Relaxed structures: Pnma Cr3C2(001) on Pm-3m MgAg(110)

6 cells of Cr3C2(001) on 6 of MgAg(110), with [010] along [1-11]; the film is strained by +2.0% and −1.2% in the plane and +0.0% along its normal. The learned potential PET-MAD placed the film on the substrate, for up to three pairs of terminations. DFT then relaxed up to 6 Å on each side of the interface, with the rest of the substrate held and the rest of the film rigid, and the same atoms of each slab alone.

The interface (30 Ag, 48 C, 72 Cr and 30 Mg atoms), relaxed in r2SCAN+rVV10:
180
Lattice="3.2858 4.6468 0 -13.1432 9.2937 0 0 0 34.56" pbc="T T F"
Mg 0.001 0.001 6.656
Mg -6.571 4.648 6.656
Mg -3.285 4.648 6.656
Mg 0.001 4.648 6.656
Mg -9.856 9.295 6.656
Mg -6.571 9.295 6.656
Ag -1.642 2.325 6.873
Ag 1.644 2.325 6.873
Ag -8.213 6.972 6.873
Ag -4.927 6.972 6.873
Ag -1.642 6.972 6.873
Ag -8.213 11.618 6.873
Ag -4.929 4.645 9.013
Ag -1.643 4.645 9.013
Ag 1.643 4.645 9.013
Ag -11.501 9.292 9.013
Ag -8.215 9.292 9.013
Ag -4.929 9.292 9.013
Mg 0.001 2.321 9.088
Mg -6.571 6.968 9.088
Mg -3.285 6.968 9.088
Mg 0.001 6.968 9.088
Mg -9.857 11.615 9.088
Mg -6.571 11.615 9.088
Mg 0 0 11.352
Ag -1.643 2.323 11.352
Ag 1.643 2.323 11.352
Mg -6.572 4.647 11.352
Mg -3.286 4.647 11.352
Mg 0 4.647 11.352
Ag -8.214 6.97 11.352
Ag -4.929 6.97 11.352
Ag -1.643 6.97 11.352
Mg -9.857 9.294 11.352
Mg -6.572 9.294 11.352
Ag -8.214 11.617 11.352
Mg -3.232 2.368 13.622
Ag -1.602 4.677 13.631
Ag 1.731 4.667 13.627
Mg -3.193 7.09 13.649
Ag -11.557 9.256 13.647
Mg -9.891 11.584 13.647
Mg 0.057 2.366 13.665
Mg -6.683 6.849 13.683
Ag -8.234 9.258 13.651
Mg -6.625 11.586 13.666
Ag -4.749 4.757 13.777
Ag -5.118 9.2 13.757
Ag -1.503 2.762 15.949
Mg 0.209 4.996 15.895
Ag -5.016 6.813 15.926
Mg -3.368 9.147 15.906
Mg -9.965 9.287 15.903
Ag 1.704 2.52 16.044
Ag -8.355 11.641 15.96
Mg 0.052 0.191 16.087
Ag -8.472 6.676 16.065
Ag -1.066 7.612 16.107
Mg -6.819 8.99 16.111
Mg -2.745 5.305 16.155
Cr -0.137 2.186 18.199
Cr 1.476 4.472 18.227
Cr -4.657 5.201 18.179
Cr -2.984 7.535 18.178
Cr -8.901 8.391 18.237
Cr -7.237 10.749 18.23
Cr -2.733 2.196 18.356
Cr -1.062 4.497 18.382
Cr -7.133 5.351 18.424
Cr -5.457 7.647 18.421
Cr -11.437 8.431 18.381
Cr -9.816 10.777 18.355
C -2.744 5.643 18.6
C 0.034 0.292 18.658
C 1.669 2.619 18.736
C -4.423 3.353 18.696
C -7.075 8.848 18.687
C -8.733 6.529 18.77
C -1.418 3.01 19.635
C 0.231 5.349 19.637
C -4.145 8.456 19.65
C -10.15 9.271 19.644
C -8.512 11.584 19.647
C -5.793 6.132 19.656
Cr -3.029 4.148 19.906
Cr -1.395 6.458 19.905
Cr -11.768 10.366 19.94
Cr -10.11 12.712 19.945
Cr -7.37 7.307 19.974
Cr -5.745 9.602 19.974
Cr -1.143 1.108 20.276
Cr 0.497 3.431 20.316
Cr -5.545 4.186 20.292
Cr -3.887 6.499 20.265
Cr -9.903 7.335 20.322
Cr -8.255 9.661 20.288
C -3.744 2.927 21.433
C -2.109 5.255 21.43
C -8.094 6.038 21.492
C -6.45 8.361 21.49
C -12.491 9.144 21.462
C -10.845 11.465 21.464
Cr -1.655 3.203 21.705
Cr -0.009 5.531 21.706
Cr -6.018 6.29 21.722
Cr -4.373 8.617 21.723
Cr -10.399 9.418 21.721
Cr -8.763 11.735 21.722
Cr 0.533 1.671 22.254
Cr 2.174 3.993 22.255
Cr -3.845 4.746 22.253
Cr -2.201 7.072 22.251
Cr -8.225 7.872 22.261
Cr -6.58 10.198 22.261
C -1.557 1.4 22.535
C 0.085 3.724 22.537
C -5.921 4.481 22.544
C -4.28 6.806 22.541
C -10.308 7.601 22.541
C -8.662 9.922 22.541
Cr -3.325 2.654 23.669
Cr -1.682 4.977 23.669
Cr -7.706 5.752 23.669
Cr -6.063 8.075 23.669
Cr -12.087 8.849 23.669
Cr -10.444 11.173 23.669
Cr -0.84 2.638 24.054
Cr 0.803 4.961 24.054
Cr -5.221 5.736 24.054
Cr -3.578 8.059 24.054
Cr -9.602 8.834 24.054
Cr -7.959 11.157 24.054
C 0.804 1.477 24.277
C 2.447 3.8 24.277
C -3.577 4.574 24.277
C -1.935 6.898 24.277
C -7.958 7.672 24.277
C -6.316 9.996 24.277
C -2.096 1.783 25.399
C -0.453 4.106 25.399
C -6.477 4.881 25.399
C -4.835 7.204 25.399
C -10.859 7.979 25.399
C -9.216 10.302 25.399
Cr -0.471 0.633 25.626
Cr 1.172 2.956 25.626
Cr -4.852 3.731 25.626
Cr -3.209 6.054 25.626
Cr -9.233 6.829 25.626
Cr -7.59 9.152 25.626
Cr -2.388 3.733 25.863
Cr -0.745 6.057 25.863
Cr -6.769 6.831 25.863
Cr -5.126 9.155 25.863
Cr -11.15 9.929 25.863
Cr -9.507 12.253 25.863
C 0.124 1.955 27.192
C 1.767 4.278 27.192
C -4.257 5.053 27.192
C -2.614 7.376 27.192
C -8.638 8.15 27.192
C -6.995 10.474 27.192
Cr -1.917 1.656 27.398
Cr -0.274 3.979 27.398
Cr -6.298 4.753 27.398
Cr -4.655 7.077 27.398
Cr -10.679 7.851 27.398
Cr -9.036 10.175 27.398
Cr -4.015 3.138 27.782
Cr -2.372 5.462 27.782
Cr -8.396 6.236 27.782
Cr -6.753 8.559 27.782
Cr -12.777 9.334 27.782
Cr -11.134 11.657 27.782
C -2.095 3.522 27.94
C -0.452 5.846 27.94
C -6.476 6.62 27.94
C -4.833 8.944 27.94
C -10.857 9.718 27.94
C -9.214 12.041 27.94

The strained slab of Pnma Cr3C2(001) alone (48 C and 72 Cr atoms), relaxed in r2SCAN+rVV10:
120
Lattice="3.2858 4.6468 0 -13.1432 9.2937 0 0 0 23.04" pbc="T T F"
Cr -0.2 2.2 6.669
Cr 1.443 4.523 6.67
Cr -4.581 5.298 6.67
Cr -2.938 7.622 6.67
Cr -8.962 8.396 6.669
Cr -7.319 10.719 6.67
Cr -2.677 2.209 6.873
Cr -1.034 4.532 6.873
Cr -7.058 5.307 6.873
Cr -5.415 7.63 6.873
Cr -11.439 8.405 6.873
Cr -9.796 10.728 6.873
C 0.042 0.286 7.081
C 1.685 2.61 7.081
C -4.339 3.384 7.081
C -2.696 5.708 7.081
C -8.72 6.482 7.081
C -7.077 8.806 7.081
C -1.394 3.045 8.108
C 0.249 5.368 8.108
C -5.775 6.142 8.108
C -4.132 8.466 8.108
C -10.156 9.24 8.108
C -8.513 11.564 8.108
Cr -3.007 4.185 8.369
Cr -1.364 6.508 8.369
Cr -7.388 7.283 8.369
Cr -5.745 9.606 8.369
Cr -11.769 10.381 8.369
Cr -10.126 12.704 8.369
Cr -1.122 1.109 8.717
Cr 0.521 3.433 8.717
Cr -5.503 4.207 8.717
Cr -3.86 6.531 8.717
Cr -9.883 7.305 8.717
Cr -8.241 9.628 8.717
C -3.72 2.947 9.888
C -2.078 5.271 9.888
C -8.102 6.045 9.888
C -6.459 8.368 9.888
C -12.483 9.143 9.888
C -10.84 11.466 9.888
Cr -1.623 3.206 10.158
Cr 0.02 5.53 10.158
Cr -6.004 6.304 10.158
Cr -4.361 8.627 10.158
Cr -10.385 9.402 10.158
Cr -8.742 11.726 10.158
Cr 0.56 1.663 10.703
Cr 2.203 3.986 10.703
Cr -3.821 4.761 10.703
Cr -2.178 7.084 10.703
Cr -8.202 7.859 10.703
Cr -6.56 10.182 10.703
C -1.53 1.398 10.98
C 0.113 3.721 10.98
C -5.911 4.496 10.98
C -4.268 6.819 10.98
C -10.292 7.594 10.98
C -8.649 9.917 10.98
Cr -3.311 2.658 12.113
Cr -1.668 4.982 12.113
Cr -7.692 5.756 12.113
Cr -6.049 8.079 12.113
Cr -12.073 8.854 12.113
Cr -10.431 11.177 12.113
Cr -0.826 2.642 12.498
Cr 0.817 4.966 12.498
Cr -5.207 5.74 12.498
Cr -3.564 8.064 12.498
Cr -9.588 8.838 12.498
Cr -7.945 11.162 12.498
C 0.817 1.481 12.72
C 2.46 3.805 12.72
C -3.564 4.579 12.72
C -1.921 6.902 12.72
C -7.945 7.677 12.72
C -6.302 10 12.72
C -2.083 1.788 13.842
C -0.44 4.111 13.842
C -6.464 4.886 13.842
C -4.821 7.209 13.842
C -10.845 7.983 13.842
C -9.202 10.307 13.842
Cr -0.457 0.637 14.07
Cr 1.186 2.961 14.07
Cr -4.838 3.735 14.07
Cr -3.195 6.059 14.07
Cr -9.219 6.833 14.07
Cr -7.577 9.156 14.07
Cr -2.374 3.738 14.307
Cr -0.731 6.061 14.307
Cr -6.755 6.836 14.307
Cr -5.112 9.159 14.307
Cr -11.136 9.934 14.307
Cr -9.493 12.257 14.307
C 0.138 1.959 15.635
C 1.781 4.283 15.635
C -4.243 5.057 15.635
C -2.6 7.381 15.635
C -8.624 8.155 15.635
C -6.981 10.479 15.635
Cr -1.903 1.66 15.841
Cr -0.26 3.984 15.841
Cr -6.284 4.758 15.841
Cr -4.641 7.082 15.841
Cr -10.665 7.856 15.841
Cr -9.022 10.179 15.841
Cr -4.001 3.143 16.226
Cr -2.358 5.466 16.226
Cr -8.382 6.241 16.226
Cr -6.739 8.564 16.226
Cr -12.763 9.338 16.226
Cr -11.12 11.662 16.226
C -2.081 3.527 16.383
C -0.438 5.85 16.383
C -6.462 6.625 16.383
C -4.819 8.948 16.383
C -10.843 9.723 16.383
C -9.2 12.046 16.383

The interface (30 Ag, 48 C, 72 Cr and 30 Mg atoms), relaxed in r2SCAN+rVV10:
180
Lattice="3.2858 4.6468 0 -13.1432 9.2937 0 0 0 34.56" pbc="T T F"
Mg 0.001 0.001 6.712
Mg -6.571 4.648 6.712
Mg -3.285 4.648 6.712
Mg 0.001 4.648 6.712
Mg -9.856 9.295 6.712
Mg -6.571 9.295 6.712
Ag -1.642 2.325 6.928
Ag 1.644 2.325 6.928
Ag -8.213 6.972 6.928
Ag -4.927 6.972 6.928
Ag -1.642 6.972 6.928
Ag -8.213 11.618 6.928
Mg 0.001 2.321 9.143
Ag -4.929 4.645 9.069
Ag -1.643 4.645 9.069
Ag 1.643 4.645 9.069
Mg -6.571 6.968 9.143
Mg -3.285 6.968 9.143
Mg 0.001 6.968 9.143
Ag -11.501 9.292 9.069
Ag -8.215 9.292 9.069
Ag -4.929 9.292 9.069
Mg -9.857 11.615 9.143
Mg -6.571 11.615 9.143
Mg 0 0 11.408
Ag -1.643 2.323 11.408
Ag 1.643 2.323 11.408
Mg -6.572 4.647 11.408
Mg -3.286 4.647 11.408
Mg 0 4.647 11.408
Ag -8.214 6.97 11.408
Ag -4.929 6.97 11.408
Ag -1.643 6.97 11.408
Mg -9.857 9.294 11.408
Mg -6.572 9.294 11.408
Ag -8.214 11.617 11.408
Mg -3.272 2.372 13.631
Mg -0.01 2.282 13.651
Ag 1.605 4.623 13.694
Ag -1.614 4.681 13.686
Mg -6.526 6.991 13.667
Ag -8.217 9.277 13.747
Ag -4.9 9.344 13.721
Mg -6.609 11.632 13.68
Mg -3.328 6.954 13.765
Mg -9.839 11.607 13.773
Ag -5.009 4.628 13.888
Ag -11.467 9.294 13.858
Ag -8.194 7.063 15.813
Ag -1.664 2.245 15.916
Ag -1.406 7.006 15.916
Ag 1.407 2.121 15.985
Mg 3.094 4.441 16.025
Mg -0.013 4.545 15.992
Mg -3.195 4.792 16.028
Mg -6.548 9.407 16.014
Ag -5.199 6.749 16.139
Ag -7.95 11.839 16.207
Mg -3.437 8.966 16.263
Mg -9.623 9.522 16.275
C -7.512 8.151 18.133
C 2.895 4.277 18.23
C -3.115 5.024 18.24
C -1.485 7.36 18.208
Cr -11.604 9.285 18.249
C -5.852 10.445 18.191
Cr -9.944 11.63 18.246
C 1.259 1.947 18.253
Cr -2.84 3.078 18.265
Cr -1.206 5.418 18.277
Cr -7.205 6.215 18.264
Cr -5.566 8.5 18.299
Cr -0.597 1.519 18.63
Cr 1.057 3.831 18.643
Cr -4.967 4.607 18.644
Cr -3.333 6.925 18.639
Cr -9.347 7.679 18.621
Cr -7.7 10.02 18.632
C -3.703 8.949 18.936
C -9.735 9.719 18.918
C -0.988 3.532 18.976
C 0.65 5.843 18.972
C -5.366 6.618 18.991
C -8.108 12.051 18.987
Cr -2.854 4.844 20.239
Cr -1.212 7.172 20.238
Cr -7.237 7.944 20.216
Cr -5.591 10.272 20.226
Cr -11.616 11.045 20.241
Cr -9.967 13.373 20.228
Cr -10.769 8.712 20.449
Cr -2.014 2.51 20.466
Cr -0.367 4.833 20.467
Cr -6.395 5.607 20.465
Cr -4.745 7.934 20.469
Cr -9.136 11.026 20.453
C -0.373 1.353 20.711
C 1.273 3.676 20.713
C -4.757 4.449 20.713
C -3.11 6.772 20.714
C -9.137 7.55 20.698
C -7.495 9.87 20.705
C -1.656 4 21.811
C -0.013 6.324 21.811
C -6.04 7.102 21.804
C -4.397 9.425 21.807
C -10.414 10.194 21.806
C -8.77 12.519 21.802
Cr -0.013 2.839 22.034
Cr 1.633 5.162 22.035
Cr -4.396 5.939 22.032
Cr -2.755 8.263 22.032
Cr -8.777 9.035 22.026
Cr -7.132 11.36 22.025
Cr -3.564 3.606 22.401
Cr -1.92 5.93 22.4
Cr -7.945 6.708 22.397
Cr -6.303 9.03 22.395
Cr -12.322 9.801 22.393
Cr -10.677 12.126 22.392
C -0.965 1.771 23.558
C 0.678 4.094 23.558
C -5.346 4.869 23.558
C -3.703 7.192 23.558
C -9.727 7.967 23.558
C -8.084 10.29 23.558
Cr -1.411 3.829 23.821
Cr 0.232 6.152 23.821
Cr -5.792 6.926 23.821
Cr -4.149 9.25 23.821
Cr -10.173 10.024 23.821
Cr -8.53 12.348 23.821
Cr 0.788 2.273 24.361
Cr 2.431 4.596 24.361
Cr -3.593 5.371 24.361
Cr -1.95 7.694 24.361
Cr -7.974 8.469 24.361
Cr -6.331 10.792 24.361
C -3.156 3.319 24.622
C -1.513 5.642 24.622
C -7.537 6.417 24.622
C -5.894 8.74 24.622
C -11.918 9.514 24.622
C -10.275 11.838 24.622
Cr -1.38 2.065 25.797
Cr 0.263 4.388 25.797
Cr -5.761 5.163 25.797
Cr -4.118 7.486 25.797
Cr -10.142 8.261 25.797
Cr -8.499 10.584 25.797
Cr -2.225 4.404 26.189
Cr -0.582 6.727 26.189
Cr -6.606 7.502 26.189
Cr -4.963 9.825 26.189
Cr -10.987 10.6 26.189
Cr -9.344 12.923 26.189
C 0.544 2.444 26.412
C 2.186 4.768 26.412
C -3.838 5.542 26.412
C -2.195 7.865 26.412
C -8.219 8.64 26.412
C -6.576 10.963 26.412
C -2.532 2.876 27.426
C -0.889 5.199 27.426
C -6.913 5.974 27.426
C -5.27 8.297 27.426
C -11.294 9.072 27.426
C -9.651 11.395 27.426
Cr 0.172 0.964 27.673
Cr 1.815 3.288 27.673
Cr -4.21 4.062 27.673
Cr -2.567 6.386 27.673
Cr -8.591 7.16 27.673
Cr -6.948 9.484 27.673
Cr -0.654 3.288 27.861
Cr 0.988 5.612 27.861
Cr -5.036 6.386 27.861
Cr -3.393 8.709 27.861
Cr -9.417 9.484 27.861
Cr -7.774 11.807 27.861

The strained slab of Pnma Cr3C2(001) alone (48 C and 72 Cr atoms), relaxed in r2SCAN+rVV10:
120
Lattice="3.2858 4.6468 0 -13.1432 9.2937 0 0 0 23.04" pbc="T T F"
C 1.296 1.911 6.711
C 2.939 4.235 6.711
C -3.085 5.009 6.711
C -1.442 7.332 6.711
C -7.466 8.107 6.711
C -5.823 10.43 6.711
Cr -2.819 3.079 6.847
Cr -1.176 5.402 6.847
Cr -7.2 6.177 6.847
Cr -5.558 8.5 6.847
Cr -11.582 9.275 6.847
Cr -9.939 11.598 6.847
Cr -0.535 1.463 7.209
Cr 1.108 3.787 7.208
Cr -4.916 4.561 7.208
Cr -3.273 6.885 7.208
Cr -9.297 7.659 7.209
Cr -7.654 9.983 7.208
C -0.917 3.476 7.427
C 0.726 5.799 7.427
C -5.298 6.574 7.427
C -3.655 8.897 7.427
C -9.679 9.672 7.427
C -8.036 11.995 7.427
Cr -2.836 4.833 8.767
Cr -1.194 7.157 8.767
Cr -7.218 7.931 8.767
Cr -5.575 10.255 8.767
Cr -11.599 11.029 8.767
Cr -9.956 13.353 8.767
Cr -2.002 2.501 8.978
Cr -0.36 4.825 8.978
Cr -6.383 5.599 8.978
Cr -4.741 7.922 8.978
Cr -10.765 8.697 8.978
Cr -9.122 11.02 8.978
C -0.368 1.346 9.228
C 1.275 3.669 9.228
C -4.749 4.444 9.228
C -3.106 6.767 9.228
C -9.13 7.542 9.228
C -7.487 9.865 9.228
C -1.637 3.986 10.323
C 0.005 6.309 10.323
C -6.019 7.083 10.323
C -4.376 9.407 10.323
C -10.4 10.181 10.323
C -8.757 12.505 10.323
Cr 0.005 2.824 10.547
Cr 1.648 5.148 10.547
Cr -4.376 5.922 10.547
Cr -2.733 8.245 10.547
Cr -8.757 9.02 10.547
Cr -7.114 11.343 10.547
Cr -3.543 3.591 10.936
Cr -1.9 5.914 10.936
Cr -7.924 6.688 10.936
Cr -6.282 9.012 10.936
Cr -12.306 9.786 10.936
Cr -10.663 12.11 10.936
C -0.938 1.749 12.078
C 0.705 4.072 12.078
C -5.319 4.847 12.078
C -3.676 7.17 12.078
C -9.7 7.945 12.078
C -8.057 10.268 12.078
Cr -1.385 3.807 12.341
Cr 0.258 6.13 12.341
Cr -5.766 6.905 12.341
Cr -4.123 9.228 12.341
Cr -10.147 10.002 12.341
Cr -8.504 12.326 12.341
Cr 0.815 2.251 12.881
Cr 2.458 4.575 12.881
Cr -3.567 5.349 12.881
Cr -1.924 7.673 12.881
Cr -7.948 8.447 12.881
Cr -6.305 10.771 12.881
C -3.129 3.297 13.142
C -1.486 5.62 13.142
C -7.51 6.395 13.142
C -5.867 8.718 13.142
C -11.891 9.493 13.142
C -10.248 11.816 13.142
Cr -1.353 2.043 14.317
Cr 0.29 4.366 14.317
Cr -5.734 5.141 14.317
Cr -4.091 7.464 14.317
Cr -10.115 8.239 14.317
Cr -8.473 10.562 14.317
Cr -2.199 4.382 14.709
Cr -0.556 6.706 14.709
Cr -6.58 7.48 14.709
Cr -4.937 9.804 14.709
Cr -10.961 10.578 14.709
Cr -9.318 12.901 14.709
C 0.57 2.422 14.933
C 2.213 4.746 14.933
C -3.811 5.52 14.933
C -2.168 7.844 14.933
C -8.192 8.618 14.933
C -6.549 10.942 14.933
C -2.505 2.854 15.947
C -0.862 5.178 15.947
C -6.886 5.952 15.947
C -5.244 8.276 15.947
C -11.268 9.05 15.947
C -9.625 11.374 15.947
Cr 0.198 0.943 16.193
Cr 1.841 3.266 16.193
Cr -4.183 4.041 16.193
Cr -2.54 6.364 16.193
Cr -8.564 7.138 16.193
Cr -6.921 9.462 16.193
Cr -0.628 3.266 16.381
Cr 1.015 5.59 16.381
Cr -5.009 6.364 16.381
Cr -3.366 8.688 16.381
Cr -9.39 9.462 16.381
Cr -7.747 11.786 16.381
